Relaxed structures: R-3m RbLaSe2(10-14) on F-43m ZnTe(110)

2 cells of RbLaSe2(10-14) on 3 of ZnTe(110), with [1-210] along [1-10]; the film is strained by −3.0% and −3.1% in the plane and +1.3% along its normal. The learned potential PET-MAD placed the film on the substrate, for up to three pairs of terminations. DFT then relaxed up to 6 Å on each side of the interface, with the rest of the substrate held and the rest of the film rigid, and the same atoms of each slab alone.

The interface (12 La, 12 Rb, 24 Se, 27 Te and 27 Zn atoms), relaxed in r2SCAN+rVV10:
102
Lattice="4.303 0 0 0 18.256 0 0 0 50.4" pbc="T T F"
Te 2.148 4.4 6.698
Te 2.148 10.485 6.698
Te 2.148 16.57 6.698
Zn 4.298 5.62 7.426
Zn 4.298 11.705 7.426
Zn 4.298 17.79 7.426
Zn 2.15 3.059 8.959
Zn 2.15 9.144 8.959
Zn 2.15 15.23 8.959
Te 4.3 1.528 9.063
Te 4.3 7.614 9.063
Te 4.3 13.699 9.063
Te 2.152 4.547 11.167
Zn 0.001 6.075 11.21
Te 2.152 10.633 11.167
Zn 0.001 12.16 11.21
Te 2.152 16.718 11.167
Zn 0.001 18.245 11.21
Te 0 1.521 13.333
Zn 2.151 3.043 13.333
Te 0 7.607 13.333
Zn 2.151 9.128 13.333
Te 0 13.692 13.333
Zn 2.151 15.213 13.333
Zn 0 0 15.484
Te 2.151 4.564 15.484
Zn 0 6.085 15.484
Te 2.151 10.649 15.484
Zn 0 12.171 15.484
Te 2.151 16.735 15.484
Te 0 1.521 17.636
Zn 2.151 3.043 17.636
Te 0 7.607 17.636
Zn 2.151 9.128 17.636
Te 0 13.692 17.636
Zn 2.151 15.213 17.636
Te 2.152 4.713 19.708
Te 2.153 16.716 19.731
Zn 0.002 18.165 19.66
Zn 0.001 12.123 19.809
Te 2.152 10.564 19.867
Zn 0 6.24 19.954
Zn 2.154 3.008 21.627
Te 0.002 1.554 21.67
Te 0.002 13.746 21.901
Zn 2.153 15.212 21.879
Zn 2.154 9.124 22.132
Te 0.002 7.521 22.355
Zn 0 17.976 23.425
Te 2.155 4.067 23.967
Te 2.152 16.744 24.013
Te 2.155 10.917 24.118
Zn 0.004 12.501 24.226
Zn 0.004 5.433 24.396
Rb 2.157 7.926 26.204
Se 0.006 13.943 26.27
Se 0.006 5.429 26.917
La 2.159 3.275 27.183
La 2.157 12.051 27.17
Se 0.007 1.215 27.41
Rb 2.162 16.666 27.376
Se 0.006 10.071 27.602
Se 2.159 3.314 30.188
Se 2.159 12.442 30.159
Rb 0.008 5.912 30.332
La 0.008 1.265 30.457
La 0.007 10.334 30.516
Rb 0.008 14.899 30.565
Se 2.159 17.455 30.708
Se 2.159 8.341 30.788
Se 0.01 1.263 33.541
Se 0.01 10.391 33.541
Rb 2.159 3.792 33.76
La 2.158 8.359 33.76
Rb 2.159 12.92 33.76
La 2.158 17.487 33.76
Se 0.004 6.324 33.98
Se 0.004 15.452 33.98
Se 2.162 8.355 36.809
Se 2.162 17.483 36.809
Rb 0.008 1.756 37.029
La 0.007 6.323 37.029
Rb 0.008 10.884 37.029
La 0.007 15.451 37.029
Se 2.156 4.288 37.249
Se 2.156 13.416 37.249
Se 0.007 6.335 40.075
Se 0.007 15.463 40.075
La 2.157 4.322 40.299
Rb 2.159 8.835 40.288
La 2.157 13.45 40.299
Rb 2.159 17.963 40.288
Se 0.002 2.247 40.423
Se 0.002 11.375 40.423
La 0.004 2.128 43.342
Se 2.16 4.209 43.304
La 0.004 11.256 43.342
Se 2.16 13.337 43.304
Se 2.155 0.224 43.735
Rb 0.009 6.773 43.697
Se 2.155 9.351 43.735
Rb 0.009 15.901 43.697

The strained slab of R-3m RbLaSe2(10-14) alone (12 La, 12 Rb and 24 Se atoms), relaxed in r2SCAN+rVV10:
48
Lattice="4.303 0 0 0 18.256 0 0 0 30.24" pbc="T T F"
Se 0.012 5.345 6.769
Rb 2.166 7.916 6.79
Se 0.013 14.473 6.764
Rb 2.164 17.045 6.783
Se 0.012 1.346 7.191
La 2.163 3.427 7.157
Se 0.013 10.475 7.191
La 2.164 12.555 7.156
Se 2.164 3.314 10.084
Se 2.164 12.443 10.083
La 0.013 1.236 10.217
Rb 0.013 5.85 10.233
La 0.013 10.365 10.217
Rb 0.013 14.98 10.226
Se 2.165 8.346 10.434
Se 2.164 17.474 10.434
Se 0.016 1.27 13.269
Se 0.016 10.398 13.269
Rb 2.165 3.799 13.489
La 2.164 8.366 13.489
Rb 2.165 12.927 13.489
La 2.164 17.494 13.489
Se 0.011 6.331 13.709
Se 0.011 15.459 13.709
Se 2.168 8.362 16.538
Se 2.168 17.49 16.538
Rb 0.014 1.763 16.758
La 0.013 6.33 16.757
Rb 0.014 10.891 16.758
La 0.013 15.458 16.757
Se 2.162 4.295 16.977
Se 2.162 13.423 16.977
Se 0.014 6.342 19.803
Se 0.014 15.47 19.803
La 2.163 4.329 20.028
Rb 2.166 8.842 20.017
La 2.163 13.457 20.028
Rb 2.166 17.97 20.017
Se 0.008 2.254 20.152
Se 0.008 11.382 20.152
Se 2.166 4.216 23.032
Se 2.166 13.344 23.032
La 0.01 2.135 23.07
La 0.01 11.263 23.07
Rb 0.015 6.78 23.426
Rb 0.015 15.908 23.426
Se 2.161 0.231 23.464
Se 2.161 9.359 23.464
